Relaxed structures from a DFT study of these cases:
- dichlorobis(cyclopentadienyl)hafnium adsorbed on methylated amorphous SiO2 (a model of SiOCH), with 2.8 Si-CH3 and 1.4 OH per nm²
- the reaction O-H* + HfCp2Cl2 → O-Hf(C5H5)2Cl* + HCl (HfCp2Cl2 = dichlorobis(cyclopentadienyl)hafnium) on methylated amorphous SiO2 (a model of SiOCH), with 2.8 Si-CH3 and 1.4 OH per nm²
- the reaction O-H* + HfCp2Cl2 → O-Hf(C5H5)Cl2* + CpH (HfCp2Cl2 = dichlorobis(cyclopentadienyl)hafnium) on methylated amorphous SiO2 (a model of SiOCH), with 2.8 Si-CH3 and 1.4 OH per nm²

They can include metastable forms and reference structures, such as a clean host or a free molecule. Learned potentials proposed many of the starting structures, and made any amorphous part.

A slab (C14Cl2H30HfO56Si29), relaxed in r2SCAN+rVV10 with the first 34 atoms held:
132
Lattice="12.0481 0 0 -0.1842 12.0409 0 0 0 32.5" pbc="T T F"
H 6.495 8.504 6
H 1.397 2.37 6.221
H 5.891 4.253 6.189
H 11.44 11.547 6.236
O 0.269 11.59 6.618
O 0.771 2.226 6.933
O 8.161 3.645 7.092
H 10.634 4.226 7.212
Si 6.606 3.958 7.436
Si 6.571 8.685 7.449
Si 0.771 0.764 7.654
O 7.192 10.182 7.744
H 2.94 4.14 7.884
Si 9.444 3.98 8.027
O 5.941 2.668 8.148
O 7.549 7.546 8.092
O 5.076 8.57 8.086
O 2.237 0.405 8.21
O 6.488 5.182 8.481
O 9.145 0.083 8.704
O 11.695 0.874 8.784
O 9.067 5.368 8.81
O 3.884 10.753 8.875
O 9.703 2.679 8.951
Si 7.654 6.183 8.968
Si 7.948 10.878 9
Si 3.326 0.06 9.346
Si 10.2 1.178 9.301
Si 4.285 9.267 9.312
O 8.806 9.659 9.647
O 2.968 8.441 9.835
O 6.863 11.426 10.101
O 5.329 9.28 10.562
O 2.308 11.819 10.685
Si 3.009 4.297 9.332
O 3.003 5.892 9.471
O 4.473 1.164 9.663
Si 5.363 2.517 9.668
O 4.378 3.745 9.989
O 1.797 3.593 10.151
O 7.305 6.464 10.516
Si 2.845 7.024 10.582
O 6.535 2.636 10.803
O 10.323 1.088 10.904
Si 9.202 9.482 11.215
O 1.405 6.796 11.294
O 11.724 3.255 11.549
O 10.679 10.024 11.496
O 4.133 7.032 11.583
Si 1.295 3.315 11.669
O 9.015 7.969 11.72
Si 7.096 11.472 11.711
Si 10.463 2.328 11.935
O 9.038 3.157 11.878
Si 4.97 8.398 11.914
O 7.932 0.854 12.047
Si 7.573 2.418 12.031
Si 7.673 7.09 11.952
Si 1.999 0.294 12.13
O 8.176 10.355 12.098
O 1.966 1.928 12.218
O 0.309 11.835 12.333
O 6.408 7.965 12.517
O 1.685 4.575 12.641
O 5.865 11.279 12.742
Si 1.153 6.121 12.756
Si 11.436 10.605 12.799
O 3.983 9.257 12.859
O 7.994 5.961 13.035
O 0.292 9.365 13.299
O 2.725 11.617 13.267
O 10.754 1.811 13.424
O 11.691 6.125 13.353
O 7.042 2.752 13.527
H 9.223 3.895 13.74
O 1.927 7.165 13.747
Si 3.35 10.276 13.948
O 10.415 11.234 13.908
Si 1.136 8.473 14.36
Si 5.965 11.246 14.402
Si 10.305 0.696 14.511
O 9.138 4.266 14.629
Si 8.49 5.768 14.577
H 7.04 9.11 14.714
H 8.269 10.367 14.727
O 8.74 0.993 14.782
O 6.206 0.726 14.944
Si 7.368 1.865 14.894
Si 11.295 6.476 14.935
O 2.291 9.473 14.882
O 4.525 10.725 14.942
O 9.703 6.8 14.951
C 7.261 10.123 15.053
H 6.213 5.486 15.437
O 0.054 7.847 15.384
H 1.604 1.26 15.528
H 11.41 4.158 15.75
C 7.094 6.055 15.736
H 6.829 7.114 15.724
O 11.124 0.946 15.867
H 4.242 1.349 15.965
H 0.87 5.038 16.047
C 11.828 5.118 16.052
H 7.229 10.134 16.145
H 11.611 0.234 16.32
C 2.091 1.735 16.365
C 7.239 2.766 16.487
H 6.348 3.393 16.52
C 3.48 1.77 16.602
H 8.113 3.375 16.698
H 7.352 5.793 16.762
H 11.522 5.322 17.081
H 3.581 9.836 17.165
H 7.147 2.009 17.271
C 1.437 2.393 17.432
Cl 0.702 10.987 17.352
H 5.25 11.911 17.371
H 0.369 2.488 17.552
C 3.69 2.479 17.818
C 3.774 10.403 18.061
C 4.644 11.507 18.166
H 4.647 2.689 18.272
C 2.43 2.871 18.318
Hf 2.533 0.376 18.437
H 2.249 3.396 19.242
C 3.157 10.21 19.325
C 4.555 12.011 19.492
H 2.408 9.469 19.554
H 5.288 0.807 19.896
C 3.655 11.187 20.208
Cl 1.234 0.842 20.396
H 3.355 11.324 21.233

A slab (C14Cl2H30HfO56Si29), relaxed in r2SCAN+rVV10 with the first 34 atoms held:
132
Lattice="12.0481 0 0 -0.1842 12.0409 0 0 0 32.5" pbc="T T F"
H 6.495 8.504 6
H 1.397 2.37 6.221
H 5.891 4.253 6.189
H 11.44 11.547 6.236
O 0.269 11.59 6.618
O 0.771 2.226 6.933
O 8.161 3.645 7.092
H 10.634 4.226 7.212
Si 6.606 3.958 7.436
Si 6.571 8.685 7.449
Si 0.771 0.764 7.654
O 7.192 10.182 7.744
H 2.94 4.14 7.884
Si 9.444 3.98 8.027
O 5.941 2.668 8.148
O 7.549 7.546 8.092
O 5.076 8.57 8.086
O 2.237 0.405 8.21
O 6.488 5.182 8.481
O 9.145 0.083 8.704
O 11.695 0.874 8.784
O 9.067 5.368 8.81
O 3.884 10.753 8.875
O 9.703 2.679 8.951
Si 7.654 6.183 8.968
Si 7.948 10.878 9
Si 3.326 0.06 9.346
Si 10.2 1.178 9.301
Si 4.285 9.267 9.312
O 8.806 9.659 9.647
O 2.968 8.441 9.835
O 6.863 11.426 10.101
O 5.329 9.28 10.562
O 2.308 11.819 10.685
Si 3.011 4.297 9.33
O 3.004 5.892 9.468
O 4.471 1.164 9.661
Si 5.363 2.516 9.668
O 4.381 3.747 9.988
O 1.799 3.593 10.149
O 7.308 6.46 10.518
Si 2.845 7.023 10.58
O 6.531 2.628 10.808
O 10.325 1.093 10.903
Si 9.203 9.481 11.214
O 1.405 6.796 11.293
O 11.723 3.269 11.539
O 10.68 10.024 11.496
O 4.134 7.029 11.58
Si 1.295 3.317 11.666
O 9.018 7.968 11.719
Si 7.097 11.472 11.711
Si 10.46 2.344 11.923
O 9.031 3.165 11.862
Si 4.97 8.395 11.913
Si 7.573 2.416 12.034
Si 7.677 7.088 11.955
Si 1.997 0.293 12.13
O 7.935 0.852 12.056
O 8.175 10.353 12.096
O 1.958 1.927 12.214
O 0.31 11.827 12.34
O 6.408 7.961 12.517
O 1.692 4.576 12.639
O 5.863 11.274 12.737
Si 1.161 6.123 12.757
Si 11.424 10.608 12.806
O 3.979 9.249 12.86
O 8.006 5.968 13.044
O 0.261 9.362 13.328
O 2.729 11.615 13.263
O 10.743 1.836 13.414
O 11.705 6.117 13.369
O 7.056 2.755 13.534
O 1.934 7.18 13.738
H 9.22 3.887 13.753
Si 3.35 10.274 13.945
O 10.39 11.251 13.894
Si 1.132 8.474 14.369
Si 5.971 11.247 14.396
Si 10.316 0.718 14.502
O 9.147 4.267 14.638
Si 8.504 5.77 14.586
H 7.054 9.11 14.701
H 8.276 10.374 14.722
O 8.758 1.01 14.821
O 6.215 0.723 14.936
Si 7.368 1.867 14.906
O 2.28 9.49 14.888
O 4.531 10.715 14.937
Si 11.313 6.455 14.954
O 9.724 6.792 14.969
C 7.269 10.123 15.044
H 6.227 5.491 15.446
O 0.084 7.82 15.41
C 7.108 6.061 15.743
H 6.844 7.121 15.73
H 2.021 0.687 15.818
O 11.228 0.963 15.802
H 11.42 4.132 15.767
H 0.883 5.011 16.064
C 11.841 5.091 16.068
H 7.238 10.13 16.137
H 11.508 0.204 16.346
C 7.209 2.767 16.496
H 6.287 3.348 16.536
H 8.054 3.415 16.705
H 4.489 0.406 16.809
C 2.362 1.032 16.783
H 7.365 5.8 16.77
H 4.058 9.902 17.03
H 11.533 5.298 17.096
C 3.658 0.872 17.313
H 7.152 2.007 17.28
Cl 0.077 10.676 17.479
H 0.525 1.956 17.638
C 1.569 1.707 17.747
H 1.907 8.499 17.78
C 3.669 9.829 18.034
C 2.542 9.075 18.435
C 3.667 1.442 18.615
Hf 1.99 11.511 18.735
C 2.382 1.978 18.865
C 4.194 10.466 19.19
H 5.066 11.1 19.221
H 4.514 1.491 19.283
H 2.064 2.455 19.777
C 2.346 9.271 19.817
C 3.374 10.127 20.286
H 1.535 8.877 20.408
Cl 0.812 11.98 20.768
H 3.485 10.483 21.299

A slab (C14Cl2H30HfO56Si29), relaxed in r2SCAN+rVV10 with the first 34 atoms held:
132
Lattice="12.0481 0 0 -0.1842 12.0409 0 0 0 32.5" pbc="T T F"
H 6.495 8.504 6
H 1.397 2.37 6.221
H 5.891 4.253 6.189
H 11.44 11.547 6.236
O 0.269 11.59 6.618
O 0.771 2.226 6.933
O 8.161 3.645 7.092
H 10.634 4.226 7.212
Si 6.606 3.958 7.436
Si 6.571 8.685 7.449
Si 0.771 0.764 7.654
O 7.192 10.182 7.744
H 2.94 4.14 7.884
Si 9.444 3.98 8.027
O 5.941 2.668 8.148
O 7.549 7.546 8.092
O 5.076 8.57 8.086
O 2.237 0.405 8.21
O 6.488 5.182 8.481
O 9.145 0.083 8.704
O 11.695 0.874 8.784
O 9.067 5.368 8.81
O 3.884 10.753 8.875
O 9.703 2.679 8.951
Si 7.654 6.183 8.968
Si 7.948 10.878 9
Si 3.326 0.06 9.346
Si 10.2 1.178 9.301
Si 4.285 9.267 9.312
O 8.806 9.659 9.647
O 2.968 8.441 9.835
O 6.863 11.426 10.101
O 5.329 9.28 10.562
O 2.308 11.819 10.685
Si 3.009 4.297 9.332
O 3 5.892 9.469
O 4.473 1.165 9.664
Si 5.365 2.518 9.669
O 4.379 3.747 9.989
O 1.798 3.595 10.155
O 7.308 6.466 10.516
Si 2.847 7.023 10.581
O 6.538 2.643 10.803
O 10.324 1.085 10.903
Si 9.204 9.484 11.214
O 1.41 6.796 11.301
O 10.683 10.027 11.485
O 11.73 3.251 11.557
O 4.138 7.028 11.578
Si 1.301 3.313 11.673
O 9.019 7.972 11.721
Si 7.094 11.471 11.712
Si 10.469 2.321 11.939
O 9.045 3.152 11.882
Si 4.972 8.396 11.914
O 7.924 0.855 12.046
Si 7.575 2.421 12.034
Si 7.677 7.092 11.954
Si 2.006 0.295 12.131
O 8.182 10.361 12.098
O 1.976 1.928 12.22
O 0.317 11.834 12.332
O 6.411 7.967 12.517
O 1.692 4.574 12.647
O 5.865 11.267 12.743
Si 1.163 6.12 12.763
Si 11.443 10.602 12.788
O 3.976 9.241 12.866
O 8.002 5.964 13.036
O 0.297 9.356 13.279
O 2.736 11.611 13.259
O 10.765 1.792 13.422
O 11.705 6.125 13.369
O 7.052 2.765 13.53
H 9.23 3.9 13.711
O 1.939 7.169 13.752
Si 3.352 10.271 13.948
O 10.431 11.228 13.906
Si 1.137 8.474 14.351
Si 5.963 11.254 14.406
Si 10.29 0.685 14.508
O 9.19 4.276 14.601
Si 8.506 5.762 14.576
H 8.265 10.366 14.73
O 8.726 0.971 14.761
H 7.025 9.119 14.753
O 6.186 0.742 14.926
Si 7.364 1.866 14.895
Si 11.3 6.48 14.948
O 2.268 9.499 14.892
O 4.524 10.717 14.944
O 9.709 6.806 14.958
C 7.259 10.138 15.068
H 6.249 5.402 15.446
O 0.058 7.861 15.384
C 7.104 6.015 15.732
H 6.793 7.061 15.697
H 11.446 4.168 15.792
H 3.372 0.546 15.853
O 11.007 0.905 15.928
H 11.919 0.656 16.109
H 0.882 5.091 16.103
C 11.838 5.141 16.086
H 7.233 10.171 16.16
C 7.293 2.748 16.497
C 2.635 0.874 16.57
H 2.925 3.072 16.593
H 6.355 3.283 16.645
H 8.127 3.43 16.638
H 7.366 5.784 16.765
C 2.392 2.208 16.956
H 11.507 5.352 17.106
H 5.823 0.2 17.222
C 1.751 0.04 17.319
H 7.35 1.985 17.277
H 1.496 11.006 17.251
H 3.777 10.341 17.424
C 1.39 2.211 17.952
C 5.211 11.875 18.143
C 0.984 0.874 18.166
C 4.212 10.878 18.252
H 1.02 3.075 18.48
H 0.24 0.545 18.872
Hf 3.366 0.999 18.951
Cl 4.49 3.117 19.083
C 5.722 0.266 19.455
C 3.883 10.738 19.617
H 6.431 1.037 19.708
H 3.131 10.082 20.03
C 4.716 11.616 20.36
Cl 2.202 1.079 21.038
H 4.684 11.76 21.428

A slab (C14Cl2H30HfO56Si29), relaxed in r2SCAN+rVV10 with the first 34 atoms held:
132
Lattice="12.0481 0 0 -0.1842 12.0409 0 0 0 32.5" pbc="T T F"
H 6.495 8.504 6
H 1.397 2.37 6.221
H 5.891 4.253 6.189
H 11.44 11.547 6.236
O 0.269 11.59 6.618
O 0.771 2.226 6.933
O 8.161 3.645 7.092
H 10.634 4.226 7.212
Si 6.606 3.958 7.436
Si 6.571 8.685 7.449
Si 0.771 0.764 7.654
O 7.192 10.182 7.744
H 2.94 4.14 7.884
Si 9.444 3.98 8.027
O 5.941 2.668 8.148
O 7.549 7.546 8.092
O 5.076 8.57 8.086
O 2.237 0.405 8.21
O 6.488 5.182 8.481
O 9.145 0.083 8.704
O 11.695 0.874 8.784
O 9.067 5.368 8.81
O 3.884 10.753 8.875
O 9.703 2.679 8.951
Si 7.654 6.183 8.968
Si 7.948 10.878 9
Si 3.326 0.06 9.346
Si 10.2 1.178 9.301
Si 4.285 9.267 9.312
O 8.806 9.659 9.647
O 2.968 8.441 9.835
O 6.863 11.426 10.101
O 5.329 9.28 10.562
O 2.308 11.819 10.685
Si 3.011 4.297 9.33
O 3.005 5.892 9.465
O 4.471 1.165 9.663
Si 5.365 2.517 9.669
O 4.38 3.746 9.989
O 1.799 3.597 10.15
O 7.312 6.464 10.518
Si 2.849 7.022 10.578
O 6.536 2.634 10.804
O 10.324 1.086 10.904
Si 9.203 9.487 11.213
O 1.408 6.793 11.291
O 11.728 3.255 11.549
O 10.678 10.042 11.486
O 4.14 7.025 11.575
Si 1.299 3.316 11.667
O 9.022 7.974 11.72
Si 7.087 11.466 11.716
Si 10.464 2.33 11.931
O 9.04 3.155 11.865
Si 4.973 8.394 11.912
Si 7.574 2.419 12.034
Si 7.681 7.093 11.955
Si 2.007 0.298 12.13
O 7.917 0.851 12.063
O 8.18 10.359 12.097
O 1.972 1.931 12.216
O 0.318 11.839 12.344
O 6.411 7.964 12.517
O 1.69 4.574 12.643
O 5.859 11.246 12.742
Si 1.161 6.12 12.754
Si 11.428 10.617 12.794
O 3.968 9.238 12.855
O 8.011 5.971 13.042
O 0.267 9.362 13.294
O 2.738 11.619 13.26
O 10.752 1.815 13.422
O 11.706 6.128 13.368
O 7.068 2.779 13.53
O 1.937 7.176 13.735
H 9.203 3.89 13.756
Si 3.359 10.275 13.937
O 10.415 11.255 13.905
Si 1.132 8.475 14.34
Si 5.962 11.252 14.412
Si 10.288 0.713 14.517
O 9.168 4.284 14.637
Si 8.506 5.78 14.586
H 8.272 10.381 14.713
O 8.735 1.004 14.82
H 7.039 9.128 14.765
O 6.179 0.752 14.88
Si 7.349 1.876 14.902
O 2.263 9.504 14.871
O 4.525 10.704 14.943
Si 11.309 6.476 14.95
O 9.721 6.81 14.966
C 7.271 10.151 15.069
H 6.22 5.527 15.43
O 0.071 7.856 15.389
C 7.109 6.077 15.74
H 6.866 7.141 15.74
H 11.437 4.164 15.778
O 11.066 0.923 15.915
H 12.025 0.89 15.97
H 4.117 1.064 16.128
H 0.889 5.065 16.086
C 11.846 5.128 16.078
H 1.792 11.501 16.136
H 7.254 10.204 16.16
C 7.191 2.783 16.483
H 6.308 3.422 16.485
H 8.067 3.383 16.715
C 2.182 0.244 16.849
C 3.308 1.097 16.84
H 7.355 5.795 16.764
H 3.762 9.107 17.036
H 11.524 5.334 17.102
H 7.055 2.03 17.264
H 1.191 9.654 17.555
C 1.391 0.571 17.992
C 3.227 1.935 17.975
C 3.332 9.267 18.013
Cl 5.627 11.735 18.195
H 0.459 0.106 18.276
H 3.965 2.66 18.282
C 1.982 9.576 18.284
C 2.035 1.625 18.669
Hf 3.314 11.613 18.843
C 4.026 9.233 19.253
H 5.082 9.053 19.377
H 1.706 2.077 19.591
C 1.85 9.784 19.678
H 0.945 10.056 20.201
C 3.114 9.543 20.274
Cl 3.734 0.5 21.036
H 3.345 9.642 21.322

A slab (C14Cl2H30HfO56Si29), relaxed in r2SCAN+rVV10 with the first 34 atoms held:
132
Lattice="12.0481 0 0 -0.1842 12.0409 0 0 0 32.5" pbc="T T F"
H 6.495 8.504 6
H 1.397 2.37 6.221
H 5.891 4.253 6.189
H 11.44 11.547 6.236
O 0.269 11.59 6.618
O 0.771 2.226 6.933
O 8.161 3.645 7.092
H 10.634 4.226 7.212
Si 6.606 3.958 7.436
Si 6.571 8.685 7.449
Si 0.771 0.764 7.654
O 7.192 10.182 7.744
H 2.94 4.14 7.884
Si 9.444 3.98 8.027
O 5.941 2.668 8.148
O 7.549 7.546 8.092
O 5.076 8.57 8.086
O 2.237 0.405 8.21
O 6.488 5.182 8.481
O 9.145 0.083 8.704
O 11.695 0.874 8.784
O 9.067 5.368 8.81
O 3.884 10.753 8.875
O 9.703 2.679 8.951
Si 7.654 6.183 8.968
Si 7.948 10.878 9
Si 3.326 0.06 9.346
Si 10.2 1.178 9.301
Si 4.285 9.267 9.312
O 8.806 9.659 9.647
O 2.968 8.441 9.835
O 6.863 11.426 10.101
O 5.329 9.28 10.562
O 2.308 11.819 10.685
Si 3.011 4.297 9.33
O 3.002 5.892 9.468
O 4.471 1.165 9.662
Si 5.363 2.517 9.668
O 4.381 3.748 9.988
O 1.8 3.592 10.149
O 7.308 6.46 10.518
Si 2.844 7.023 10.58
O 6.531 2.628 10.808
O 10.324 1.093 10.903
Si 9.202 9.481 11.215
O 1.403 6.796 11.292
O 11.722 3.269 11.535
O 10.678 10.025 11.5
O 4.134 7.028 11.579
Si 1.294 3.317 11.665
O 9.018 7.968 11.718
Si 7.096 11.471 11.711
Si 10.459 2.345 11.922
O 9.03 3.164 11.862
Si 4.97 8.395 11.913
Si 7.572 2.416 12.035
Si 7.677 7.087 11.954
Si 1.997 0.293 12.13
O 7.933 0.851 12.058
O 8.174 10.352 12.097
O 1.957 1.927 12.214
O 0.31 11.827 12.34
O 6.408 7.96 12.516
O 1.689 4.577 12.638
O 5.862 11.272 12.736
Si 1.159 6.124 12.756
Si 11.423 10.61 12.809
O 3.978 9.248 12.859
O 8.008 5.965 13.042
O 0.258 9.364 13.333
O 2.728 11.614 13.263
O 10.745 1.839 13.412
O 11.702 6.118 13.366
O 7.054 2.756 13.534
O 1.931 7.179 13.738
H 9.221 3.884 13.754
Si 3.35 10.273 13.945
O 10.392 11.256 13.898
Si 1.131 8.474 14.371
Si 5.971 11.245 14.395
Si 10.317 0.725 14.504
O 9.148 4.265 14.638
Si 8.502 5.768 14.584
H 7.071 9.112 14.682
H 8.279 10.388 14.74
O 8.759 1.019 14.82
O 6.217 0.72 14.935
Si 7.367 1.869 14.907
O 2.281 9.488 14.889
O 4.532 10.713 14.937
Si 11.311 6.454 14.952
O 9.721 6.79 14.969
C 7.27 10.122 15.042
O 0.08 7.819 15.41
H 6.236 5.452 15.455
H 11.442 4.125 15.742
C 7.1 6.056 15.734
H 6.805 7.107 15.685
H 2.03 0.72 15.79
O 11.226 0.974 15.804
H 0.883 5.026 16.08
C 11.84 5.087 16.063
H 7.222 10.112 16.135
H 11.523 0.216 16.341
C 7.2 2.765 16.498
H 6.256 3.308 16.553
H 8.022 3.444 16.698
H 4.498 0.436 16.772
C 2.374 1.07 16.751
H 7.362 5.837 16.769
H 4.013 9.863 17.027
H 11.507 5.275 17.086
C 3.671 0.91 17.277
H 7.184 2.002 17.281
Cl 0.123 10.696 17.452
H 0.543 2.005 17.606
C 1.586 1.755 17.713
H 1.89 8.503 17.932
C 3.66 9.842 18.046
C 2.55 9.111 18.529
C 3.688 1.491 18.575
Hf 2.011 11.567 18.721
C 2.406 2.032 18.825
C 4.228 10.537 19.145
H 5.101 11.17 19.108
H 4.537 1.543 19.239
H 2.093 2.517 19.734
C 2.406 9.381 19.904
C 3.45 10.263 20.288
H 1.619 9.021 20.547
Cl 0.988 0.018 20.732
H 3.599 10.67 21.276

A slab (C14Cl2H30HfO56Si29), relaxed in r2SCAN+rVV10 with the first 34 atoms held:
132
Lattice="12.0481 0 0 -0.1842 12.0409 0 0 0 32.5" pbc="T T F"
H 6.495 8.504 6
H 1.397 2.37 6.221
H 5.891 4.253 6.189
H 11.44 11.547 6.236
O 0.269 11.59 6.618
O 0.771 2.226 6.933
O 8.161 3.645 7.092
H 10.634 4.226 7.212
Si 6.606 3.958 7.436
Si 6.571 8.685 7.449
Si 0.771 0.764 7.654
O 7.192 10.182 7.744
H 2.94 4.14 7.884
Si 9.444 3.98 8.027
O 5.941 2.668 8.148
O 7.549 7.546 8.092
O 5.076 8.57 8.086
O 2.237 0.405 8.21
O 6.488 5.182 8.481
O 9.145 0.083 8.704
O 11.695 0.874 8.784
O 9.067 5.368 8.81
O 3.884 10.753 8.875
O 9.703 2.679 8.951
Si 7.654 6.183 8.968
Si 7.948 10.878 9
Si 3.326 0.06 9.346
Si 10.2 1.178 9.301
Si 4.285 9.267 9.312
O 8.806 9.659 9.647
O 2.968 8.441 9.835
O 6.863 11.426 10.101
O 5.329 9.28 10.562
O 2.308 11.819 10.685
Si 3.012 4.298 9.33
O 3.004 5.893 9.465
O 4.471 1.165 9.663
Si 5.365 2.517 9.669
O 4.38 3.746 9.989
O 1.799 3.597 10.15
O 7.312 6.465 10.517
Si 2.848 7.022 10.579
O 6.536 2.634 10.804
O 10.324 1.086 10.904
Si 9.203 9.487 11.214
O 1.407 6.792 11.291
O 11.728 3.255 11.547
O 10.678 10.042 11.487
O 4.139 7.025 11.575
Si 1.299 3.316 11.668
O 9.023 7.974 11.719
Si 7.087 11.466 11.716
Si 10.465 2.33 11.931
O 9.04 3.154 11.866
Si 4.973 8.394 11.912
Si 7.574 2.418 12.035
Si 7.681 7.093 11.954
Si 2.007 0.298 12.13
O 7.917 0.85 12.063
O 8.179 10.358 12.098
O 1.973 1.931 12.216
O 0.318 11.839 12.343
O 6.411 7.964 12.516
O 1.689 4.575 12.643
O 5.859 11.246 12.742
Si 1.159 6.121 12.755
Si 11.428 10.617 12.795
O 3.968 9.237 12.856
O 8.014 5.97 13.039
O 0.268 9.363 13.294
O 2.739 11.62 13.261
O 10.755 1.815 13.421
O 11.705 6.128 13.369
O 7.068 2.779 13.53
O 1.936 7.176 13.737
H 9.203 3.888 13.75
Si 3.359 10.275 13.938
O 10.415 11.256 13.906
Si 1.131 8.476 14.341
Si 5.963 11.25 14.412
Si 10.291 0.714 14.517
O 9.173 4.284 14.631
Si 8.507 5.777 14.583
H 7.057 9.129 14.738
H 8.276 10.396 14.739
O 8.738 1.006 14.818
O 6.183 0.749 14.881
Si 7.35 1.876 14.902
O 2.263 9.503 14.873
O 4.526 10.702 14.943
Si 11.308 6.476 14.952
O 9.719 6.809 14.968
C 7.271 10.147 15.069
H 6.231 5.483 15.431
O 0.071 7.855 15.392
C 7.102 6.067 15.729
H 6.827 7.124 15.696
H 11.421 4.169 15.796
O 11.068 0.924 15.914
H 12.028 0.892 15.971
H 4.114 1.049 16.096
H 0.89 5.05 16.066
C 11.848 5.129 16.079
H 7.232 10.176 16.16
H 1.782 11.495 16.151
C 7.194 2.781 16.484
H 6.285 3.385 16.504
H 8.049 3.415 16.697
C 2.177 0.255 16.843
C 3.306 1.102 16.81
H 7.353 5.822 16.761
H 11.551 5.349 17.107
H 3.676 9.127 17.057
H 7.102 2.026 17.268
H 1.129 9.704 17.656
C 3.234 1.967 17.925
C 1.392 0.613 17.982
C 3.282 9.305 18.046
H 3.979 2.693 18.213
Cl 5.623 11.762 18.195
H 0.459 0.161 18.282
C 1.943 9.628 18.36
C 2.043 1.682 18.631
Hf 3.309 11.661 18.847
C 4.017 9.28 19.261
H 5.074 9.093 19.352
H 1.72 2.158 19.541
C 1.861 9.854 19.754
C 3.144 9.612 20.309
H 0.977 10.14 20.305
Cl 3.729 0.59 21.022
H 3.411 9.724 21.347

A slab (C14ClH29HfO56Si29), relaxed in r2SCAN+rVV10 with the first 34 atoms held:
130
Lattice="12.0481 0 0 -0.1842 12.0409 0 0 0 32.5" pbc="T T F"
H 6.495 8.504 6
H 1.397 2.37 6.221
H 5.891 4.253 6.189
H 11.44 11.547 6.236
O 0.269 11.591 6.618
O 0.771 2.226 6.933
O 8.161 3.645 7.092
H 10.633 4.226 7.212
Si 6.606 3.958 7.436
Si 6.571 8.685 7.449
Si 0.771 0.764 7.654
O 7.192 10.182 7.744
H 2.94 4.14 7.884
Si 9.444 3.98 8.027
O 5.941 2.668 8.148
O 7.549 7.546 8.092
O 5.076 8.57 8.086
O 2.237 0.405 8.21
O 6.488 5.182 8.481
O 9.145 0.083 8.704
O 11.695 0.874 8.784
O 9.067 5.368 8.81
O 3.884 10.753 8.875
O 9.703 2.679 8.951
Si 7.654 6.183 8.968
Si 7.948 10.878 9.001
Si 3.326 0.06 9.347
Si 10.2 1.178 9.301
Si 4.285 9.267 9.312
O 8.806 9.659 9.647
O 2.968 8.441 9.835
O 6.863 11.426 10.101
O 5.329 9.28 10.562
O 2.308 11.819 10.685
Si 3.014 4.295 9.329
O 3.03 5.891 9.448
O 4.476 1.161 9.663
Si 5.367 2.514 9.667
O 4.377 3.737 9.993
O 1.793 3.61 10.152
O 7.312 6.46 10.518
Si 2.857 7.016 10.562
O 6.549 2.642 10.789
O 10.317 1.085 10.909
O 1.405 6.78 11.246
Si 9.193 9.49 11.217
O 10.664 10.053 11.493
O 11.726 3.237 11.559
O 4.137 7.022 11.572
Si 1.296 3.312 11.667
O 9.018 7.974 11.725
Si 7.078 11.468 11.715
O 9.045 3.141 11.913
Si 4.969 8.391 11.911
Si 10.469 2.31 11.961
Si 7.568 2.417 12.034
Si 7.679 7.087 11.953
Si 2.003 0.297 12.131
O 7.911 0.851 12.056
O 8.161 10.352 12.1
O 1.983 1.933 12.212
O 0.304 11.858 12.331
O 6.406 7.951 12.516
O 1.667 4.58 12.641
Si 1.138 6.127 12.709
O 5.843 11.263 12.735
Si 11.416 10.639 12.795
O 3.97 9.237 12.853
O 8.014 5.958 13.036
O 11.664 6.165 13.277
O 0.271 9.391 13.286
O 2.722 11.606 13.262
O 10.778 1.809 13.459
O 7.008 2.778 13.512
O 1.911 7.172 13.701
H 9.201 3.852 13.795
Si 3.353 10.267 13.943
O 10.399 11.261 13.911
Si 1.127 8.48 14.316
Si 5.948 11.244 14.403
Si 10.267 0.713 14.549
Si 8.493 5.767 14.582
H 7.083 9.133 14.583
O 9.145 4.267 14.667
O 8.699 1.045 14.752
H 8.268 10.42 14.768
O 6.162 0.73 14.909
Si 7.303 1.878 14.881
Si 11.307 6.479 14.872
O 2.268 9.476 14.866
O 4.521 10.691 14.945
O 9.717 6.786 14.966
C 7.256 10.117 15.022
O 0.047 7.852 15.343
H 6.217 5.499 15.441
H 11.594 4.139 15.571
C 7.091 6.087 15.723
H 6.819 7.143 15.665
H 0.996 5.12 15.856
C 11.952 5.11 15.911
O 10.997 0.852 15.96
H 7.175 10.042 16.107
H 0.718 10.903 16.127
C 7.094 2.796 16.456
H 6.131 3.309 16.463
H 7.879 3.514 16.665
H 10.535 9.541 16.73
H 7.34 5.867 16.762
H 11.677 5.245 16.958
H 10.106 3.361 17.149
C 0.309 10.753 17.113
H 7.078 2.042 17.247
C 11.18 10.048 17.431
H 0.668 2.939 17.599
Hf 10.901 0.424 17.899
C 10.528 2.907 18.032
Cl 8.407 11.766 18.005
C 11.908 2.666 18.26
C 0.824 11.318 18.3
H 1.721 11.915 18.379
C 10.986 10.14 18.834
C 9.809 2.37 19.113
H 8.736 2.354 19.212
H 10.157 9.72 19.381
C -0.022 10.918 19.372
C -0.017 1.991 19.495
H 0.906 1.676 19.954
C 10.732 1.784 20.014
H 0.106 11.174 20.413
H 10.485 1.279 20.935
